Relaxed structures: R-3c AlF3(0001) on R-3 ZnPtF6(01-12)

4 cells of AlF3(0001) on 3 of ZnPtF6(01-12), with [11-20] along [2-1-10]; the film is strained by +1.9% and −2.7% in the plane and +0.1% along its normal. The learned potential PET-MAD placed the film on the substrate, for up to three pairs of terminations. DFT then relaxed up to 6 Å on each side of the interface, with the rest of the substrate held and the rest of the film rigid, and the same atoms of each slab alone.

The interface (36 Al, 198 F, 15 Pt and 15 Zn atoms), relaxed in r2SCAN+rVV10:
264
Lattice="4.8846 0 0 0 16.1557 0 0 0 51.2" pbc="T T F"
F 3.167 4.907 6.797
F 3.167 10.292 6.797
F 3.167 15.677 6.797
F 1.583 2.999 7.949
F 1.583 8.384 7.949
F 1.583 13.769 7.949
F 0.874 0.302 7.97
F 0.874 5.687 7.97
F 0.874 11.072 7.97
Pt 2.44 4.661 8.523
Pt 2.44 10.046 8.523
Pt 2.44 15.432 8.523
Zn 0.079 1.945 8.708
Zn 0.079 7.33 8.708
Zn 0.079 12.716 8.708
F 3.281 0.951 9.077
F 4.012 3.636 9.053
F 3.281 6.336 9.077
F 4.012 9.021 9.053
F 3.281 11.722 9.077
F 4.012 14.407 9.053
F 1.676 4.379 10.344
F 1.676 9.764 10.344
F 1.676 15.149 10.344
F 0.845 1.685 10.495
F 0.845 7.071 10.495
F 0.845 12.456 10.495
F 3.326 2.418 11.619
F 4.087 5.148 11.637
F 3.326 7.803 11.619
F 4.087 10.534 11.637
F 3.326 13.188 11.619
F 4.087 15.919 11.637
Pt 0.007 1.435 12.237
Zn 2.434 4.13 12.194
Pt 0.007 6.82 12.237
Zn 2.434 9.515 12.194
Pt 0.007 12.205 12.237
Zn 2.434 14.901 12.194
F 1.589 0.464 12.812
F 0.797 3.119 12.797
F 1.589 5.849 12.812
F 0.797 8.504 12.797
F 1.589 11.234 12.812
F 0.797 13.889 12.797
F 4.093 1.187 13.989
F 4.093 6.572 13.989
F 4.093 11.957 13.989
F 3.234 3.893 14.056
F 3.234 9.278 14.056
F 3.234 14.663 14.056
F 1.645 1.961 15.248
F 0.853 4.616 15.233
F 1.645 7.346 15.248
F 0.853 10.001 15.233
F 1.645 12.731 15.248
F 0.853 15.386 15.233
Zn 0 0.955 15.825
Pt 2.442 3.647 15.825
Zn 0 6.34 15.825
Pt 2.442 9.033 15.825
Zn 0 11.725 15.825
Pt 2.442 14.418 15.825
F 4.031 2.679 16.416
F 3.24 5.334 16.401
F 4.031 8.064 16.416
F 3.24 10.719 16.401
F 4.031 13.449 16.416
F 3.24 16.104 16.401
F 1.651 3.402 17.593
F 1.651 8.787 17.593
F 1.651 14.172 17.593
F 0.791 0.723 17.66
F 0.791 6.108 17.66
F 0.791 11.493 17.66
F 3.296 1.446 18.837
F 3.296 6.831 18.837
F 3.296 12.216 18.837
F 4.087 4.176 18.852
F 4.087 9.561 18.852
F 4.087 14.947 18.852
Pt 0.002 0.473 19.433
Zn 2.445 3.162 19.419
Pt 4.88 5.857 19.421
Zn 2.42 8.566 19.385
Pt 4.883 11.244 19.429
Zn 2.429 13.933 19.4
F 0.809 2.147 20.003
F 1.577 4.878 20.002
F 0.797 7.521 20.006
F 1.573 10.268 20.011
F 0.795 12.921 20.001
F 1.587 15.669 20.002
F 4.159 0.243 21.226
F 4.128 5.569 21.183
F 3.142 8.265 21.183
F 4.16 10.986 21.202
F 3.169 13.727 21.241
F 3.213 2.86 21.313
F 0.895 3.742 22.428
F 1.606 11.81 22.42
F 0.837 14.518 22.517
F 1.63 1.149 22.577
F 1.808 6.386 22.587
F 0.929 9.066 22.56
Zn 0.115 5.443 23.027
Pt 2.57 8.124 23.019
Pt 2.415 13.474 22.994
Pt 2.474 2.83 23.081
Zn 0.086 10.765 23.145
Zn 0.009 0.091 23.164
F 3.229 9.896 23.347
F 4.188 7.144 23.39
F 3.999 12.519 23.54
F 3.234 15.134 23.512
F 4.153 1.972 23.581
F 3.324 4.482 23.635
F 1.745 13.241 24.838
F 1.657 2.983 24.921
F 0.739 5.254 24.949
F 2.264 8.008 24.958
F 0.601 11.061 25.02
F 2.641 0.741 25.127
F 0.105 15.998 25.133
F 4.702 8.701 25.167
F 2.898 10.625 25.824
Al 1.203 4.174 26.206
Al 3.419 8.864 26.21
Al 1.533 11.931 26.174
Al 3.696 0.191 26.285
F 4.872 12.655 26.97
F 4.591 4.377 27.101
F 2.259 5.237 27.074
F 2.466 13.162 27.088
F 4.657 1.332 27.221
F 4.033 6.954 27.155
F 1.711 2.858 27.31
F 2.017 8.559 27.269
F 4.156 14.973 27.26
F 2.24 0.315 27.421
F 4.444 9.449 27.543
F 1.547 10.986 27.647
Al 3.673 5.598 28.2
Al 3.798 13.495 28.213
Al 1.232 1.447 28.342
Al 1.11 9.515 28.461
F 3.204 4.149 29.267
F 0.251 5.709 29.265
F 2.642 6.565 29.316
F 3.284 12.132 29.259
F 0.295 13.766 29.308
F 2.695 14.553 29.299
F 0.698 0.07 29.357
F 2.688 1.692 29.368
F 0.248 2.534 29.374
F 0.634 8.114 29.401
F 2.639 9.68 29.448
F 0.271 10.565 29.587
Al 3.652 2.785 30.394
Al 1.203 6.776 30.403
Al 3.627 10.818 30.43
Al 1.242 14.854 30.383
F 4.625 3.841 31.448
F 2.183 7.879 31.448
F 4.625 11.918 31.448
F 2.183 15.957 31.448
F 4.169 1.389 31.451
F 2.179 2.973 31.452
F 1.727 5.428 31.451
F 4.622 7.011 31.452
F 4.169 9.467 31.451
F 2.179 11.05 31.452
F 1.727 13.505 31.451
F 4.622 15.089 31.452
Al 3.647 0.041 32.492
Al 1.204 4.08 32.492
Al 3.647 8.119 32.492
Al 1.204 12.158 32.492
F 0.225 0.28 33.536
F 2.672 1.151 33.53
F 0.68 2.731 33.531
F 2.667 4.319 33.536
F 0.23 5.189 33.53
F 3.123 6.77 33.531
F 0.225 8.357 33.536
F 2.672 9.229 33.53
F 0.68 10.809 33.531
F 2.667 12.396 33.536
F 0.23 13.267 33.53
F 3.123 14.848 33.531
Al 1.205 1.387 34.573
Al 3.647 5.426 34.573
Al 1.205 9.465 34.573
Al 3.647 13.504 34.573
F 1.727 0.043 35.615
F 4.622 1.626 35.616
F 2.183 2.494 35.612
F 4.169 4.081 35.615
F 2.179 5.665 35.616
F 4.625 6.533 35.612
F 1.727 8.12 35.615
F 4.622 9.704 35.616
F 2.183 10.572 35.612
F 4.169 12.159 35.615
F 2.179 13.743 35.616
F 4.625 14.611 35.612
Al 3.647 2.733 36.656
Al 1.204 6.772 36.656
Al 3.647 10.811 36.656
Al 1.204 14.85 36.656
F 3.123 1.385 37.695
F 0.225 2.972 37.7
F 2.672 3.843 37.694
F 0.68 5.424 37.695
F 2.667 7.011 37.7
F 0.23 7.882 37.694
F 3.123 9.463 37.695
F 0.225 11.05 37.7
F 2.672 11.921 37.694
F 0.68 13.502 37.695
F 2.667 15.089 37.7
F 0.23 15.96 37.694
Al 3.646 0.018 38.749
Al 1.208 4.067 38.724
Al 3.646 8.096 38.749
Al 1.208 12.144 38.724
F 1.729 2.706 39.75
F 1.729 10.784 39.75
F 2.18 0.261 39.787
F 4.609 1.128 39.795
F 4.639 4.288 39.769
F 2.14 5.19 39.791
F 4.124 6.724 39.837
F 2.18 8.339 39.787
F 4.609 9.206 39.795
F 4.639 12.366 39.769
F 2.14 13.268 39.791
F 4.124 14.802 39.837
Al 1.197 1.384 40.815
Al 3.615 5.289 40.836
Al 1.197 9.462 40.815
Al 3.615 13.367 40.836
F 3.133 3.895 41.755
F 0.677 8.035 41.803
F 3.133 11.973 41.755
F 0.677 16.113 41.803
F 2.578 1.541 41.916
F 0.287 2.491 41.884
F 2.578 9.619 41.916
F 0.287 10.569 41.884
F 0.179 5.538 41.955
F 2.707 6.408 41.985
F 0.179 13.616 41.955
F 2.707 14.486 41.985
Al 1.181 6.703 42.76
Al 1.181 14.78 42.76
Al 3.736 2.444 42.974
Al 3.736 10.521 42.974
F 4.159 1.014 43.749
F 4.159 9.092 43.749
F 3.52 3.574 44.158
F 3.52 11.651 44.158
F 1.203 6.718 44.368
F 1.203 14.796 44.368

The strained slab of R-3c AlF3(0001) alone (36 Al and 108 F atoms), relaxed in r2SCAN+rVV10:
144
Lattice="4.8846 0 0 0 16.1557 0 0 0 33.6" pbc="T T F"
F 1.177 4.133 7.002
F 1.178 12.216 7.002
F 3.741 7.228 7.251
F 3.74 15.309 7.251
F 3.086 1.72 7.662
F 3.092 9.796 7.661
Al 3.549 0.299 8.418
Al 3.548 8.374 8.416
Al 1.227 4.136 8.61
Al 1.229 12.219 8.61
F 4.592 4.433 9.392
F 2.237 5.289 9.408
F 4.716 9.283 9.45
F 4.596 12.515 9.393
F 2.234 13.378 9.409
F 2.127 0.244 9.521
F 4.717 1.207 9.453
F 2.128 8.318 9.523
F 1.725 2.803 9.57
F 4.182 6.945 9.641
F 1.72 10.883 9.569
F 4.186 15.022 9.64
Al 3.678 5.547 10.538
Al 3.678 13.627 10.539
Al 1.209 1.371 10.559
Al 1.208 9.449 10.556
F 3.17 4.109 11.536
F 3.172 12.183 11.534
F 0.681 0.059 11.637
F 2.683 1.636 11.58
F 0.223 2.493 11.586
F 0.262 5.646 11.593
F 2.655 6.534 11.617
F 0.684 8.136 11.635
F 2.678 9.711 11.585
F 0.223 10.571 11.585
F 0.263 13.725 11.593
F 2.653 14.615 11.618
Al 3.645 2.742 12.624
Al 3.645 10.819 12.624
Al 1.198 6.769 12.651
Al 1.198 14.848 12.651
F 4.166 1.373 13.682
F 2.176 2.957 13.683
F 4.622 3.825 13.678
F 1.723 5.412 13.682
F 4.618 6.996 13.683
F 2.179 7.864 13.678
F 4.166 9.451 13.682
F 2.176 11.035 13.683
F 4.622 11.903 13.678
F 1.723 13.49 13.682
F 4.618 15.074 13.683
F 2.179 15.942 13.678
Al 3.643 0.025 14.722
Al 1.201 4.064 14.722
Al 3.643 8.103 14.722
Al 1.201 12.142 14.722
F 0.222 0.264 15.767
F 2.669 1.135 15.761
F 0.677 2.716 15.762
F 2.664 4.303 15.767
F 0.227 5.174 15.761
F 3.119 6.755 15.762
F 0.222 8.342 15.767
F 2.669 9.213 15.761
F 0.677 10.794 15.762
F 2.664 12.381 15.767
F 0.227 13.252 15.761
F 3.119 14.833 15.762
Al 1.202 1.372 16.804
Al 3.644 5.411 16.804
Al 1.202 9.45 16.804
Al 3.644 13.488 16.804
F 1.723 0.027 17.846
F 4.618 1.611 17.847
F 2.179 2.479 17.843
F 4.166 4.066 17.846
F 2.176 5.65 17.847
F 4.622 6.518 17.843
F 1.723 8.105 17.846
F 4.618 9.688 17.847
F 2.179 10.556 17.843
F 4.166 12.144 17.846
F 2.176 13.727 17.847
F 4.622 14.595 17.843
Al 3.643 2.718 18.886
Al 1.201 6.757 18.886
Al 3.643 10.796 18.886
Al 1.201 14.835 18.886
F 3.119 1.37 19.926
F 0.222 2.957 19.931
F 2.669 3.828 19.925
F 0.677 5.409 19.926
F 2.664 6.996 19.931
F 0.227 7.867 19.925
F 3.119 9.447 19.926
F 0.222 11.035 19.931
F 2.669 11.906 19.925
F 0.677 13.486 19.926
F 2.664 15.074 19.931
F 0.227 15.944 19.925
Al 3.643 0.003 20.98
Al 1.205 4.051 20.954
Al 3.643 8.081 20.98
Al 1.205 12.129 20.954
F 2.176 0.246 22.018
F 4.606 1.113 22.025
F 1.726 2.69 21.98
F 4.635 4.273 21.999
F 2.136 5.175 22.022
F 2.176 8.324 22.018
F 4.606 9.19 22.025
F 1.726 10.768 21.98
F 4.635 12.351 21.999
F 2.136 13.253 22.022
F 4.121 6.708 22.067
F 4.121 14.786 22.067
Al 1.194 1.368 23.046
Al 1.194 9.446 23.046
Al 3.612 5.274 23.067
Al 3.612 13.351 23.067
F 3.129 3.88 23.986
F 0.674 8.02 24.034
F 3.129 11.958 23.986
F 0.674 16.098 24.034
F 2.575 1.526 24.147
F 0.284 2.475 24.115
F 2.575 9.603 24.147
F 0.284 10.553 24.115
F 0.176 5.523 24.186
F 2.703 6.393 24.216
F 0.176 13.601 24.186
F 2.703 14.471 24.216
Al 1.178 6.687 24.991
Al 1.178 14.765 24.991
Al 3.733 2.428 25.205
Al 3.733 10.506 25.205
F 4.155 0.998 25.98
F 4.155 9.076 25.98
F 3.517 3.558 26.389
F 3.517 11.636 26.389
F 1.2 6.703 26.598
F 1.2 14.78 26.598

The strained slab of R-3c AlF3(0001) alone (36 Al and 108 F atoms), relaxed in r2SCAN+rVV10:
144
Lattice="4.8846 0 0 0 16.1557 0 0 0 34.56" pbc="T T F"
F 1.141 6.42 6.556
F 1.037 14.567 6.558
Al 1.176 6.44 8.174
Al 1.051 14.497 8.176
F 1.962 1.479 8.714
F 0.631 10.35 8.8
F 2.91 3.942 8.924
F 2.724 6.409 8.909
F 0.633 7.897 8.913
F 0.059 13.327 8.918
F 2.595 14.366 8.913
F 0.163 5.339 8.987
F 2.885 11.826 9.039
F 0.37 15.85 9.003
Al 1.085 1.046 10.038
Al 3.495 5.077 9.99
Al 0.959 9.327 10.035
Al 3.461 13.067 9.986
F 2.081 8.194 10.884
F 4.437 0.918 10.951
F 1.501 2.46 11.04
F 4.004 6.511 11.021
F 4.411 9.016 10.991
F 3.997 14.544 11.007
F 2.048 16.124 11.025
F 4.47 4.045 11.073
F 2.01 4.988 11.069
F 4.476 12.101 11.104
F 1.994 13.065 11.084
F 1.611 10.539 11.157
Al 3.482 7.885 12.046
Al 1.058 3.843 12.083
Al 1.062 11.934 12.111
Al 3.522 15.915 12.057
F 3.022 1.155 13.089
F 0.096 2.751 13.149
F 2.528 3.62 13.116
F 0.544 5.199 13.137
F 2.487 6.811 13.075
F 0.073 7.66 13.088
F 2.992 9.249 13.099
F 2.546 14.867 13.144
F 0.112 15.744 13.079
F 0.094 10.823 13.159
F 2.53 11.725 13.152
F 0.528 13.286 13.152
Al 3.498 2.531 14.159
Al 1.055 6.57 14.159
Al 3.498 10.609 14.159
Al 1.055 14.648 14.159
F 4.476 1.424 15.198
F 2.03 2.292 15.202
F 4.02 3.876 15.201
F 2.033 5.463 15.198
F 4.472 6.331 15.202
F 1.577 7.915 15.201
F 4.476 9.502 15.198
F 2.03 10.37 15.202
F 4.02 11.954 15.201
F 2.033 13.541 15.198
F 4.472 14.409 15.202
F 1.577 15.993 15.201
Al 1.055 1.185 16.242
Al 3.497 5.224 16.242
Al 1.055 9.263 16.242
Al 3.497 13.302 16.242
F 0.08 0.075 17.28
F 2.518 0.946 17.286
F 0.531 2.533 17.282
F 2.523 4.114 17.28
F 0.075 4.985 17.286
F 2.973 6.572 17.282
F 0.08 8.153 17.28
F 2.518 9.024 17.286
F 0.531 10.611 17.282
F 2.523 12.192 17.28
F 0.075 13.063 17.286
F 2.973 14.65 17.282
Al 1.055 3.877 18.323
Al 3.498 7.916 18.323
Al 1.055 11.955 18.323
Al 3.498 15.994 18.323
F 4.02 1.183 19.365
F 2.033 2.77 19.362
F 4.472 3.638 19.366
F 1.577 5.222 19.365
F 4.476 6.809 19.362
F 2.03 7.677 19.366
F 4.02 9.261 19.365
F 2.033 10.848 19.362
F 4.472 11.716 19.366
F 1.577 13.3 19.365
F 4.476 14.887 19.362
F 2.03 15.755 19.366
Al 3.497 2.531 20.406
Al 1.055 6.57 20.406
Al 3.497 10.609 20.406
Al 1.055 14.648 20.406
F 0.084 2.313 21.439
F 2.542 6.351 21.431
F 0.53 7.932 21.436
F 0.084 10.391 21.439
F 2.542 14.429 21.431
F 0.53 16.01 21.436
F 2.515 1.451 21.466
F 3 3.902 21.475
F 0.107 5.467 21.488
F 2.515 9.529 21.466
F 3 11.98 21.475
F 0.107 13.545 21.488
Al 1.038 1.204 22.497
Al 3.515 5.28 22.504
Al 1.038 9.282 22.497
Al 3.515 13.357 22.504
F 1.974 0.056 23.511
F 4.443 1.018 23.518
F 1.504 2.58 23.544
F 2.028 5.082 23.522
F 1.974 8.134 23.511
F 4.443 9.096 23.518
F 1.504 10.658 23.544
F 2.028 13.16 23.522
F 4.425 4.119 23.608
F 4 6.646 23.558
F 4.425 12.197 23.608
F 4 14.724 23.558
Al 1.077 3.991 24.523
Al 1.077 12.069 24.523
Al 3.443 8.065 24.602
Al 3.443 16.143 24.602
F 2.844 1.141 25.647
F 0.315 5.298 25.581
F 2.59 6.718 25.64
F 0.075 7.822 25.65
F 2.844 9.219 25.647
F 0.315 13.376 25.581
F 2.59 14.796 25.64
F 0.075 15.9 25.65
F 2.022 3.634 25.836
F 2.022 11.712 25.836
Al 1.056 6.633 26.399
Al 1.056 14.711 26.399
F 1.011 6.591 28.027
F 1.011 14.669 28.027
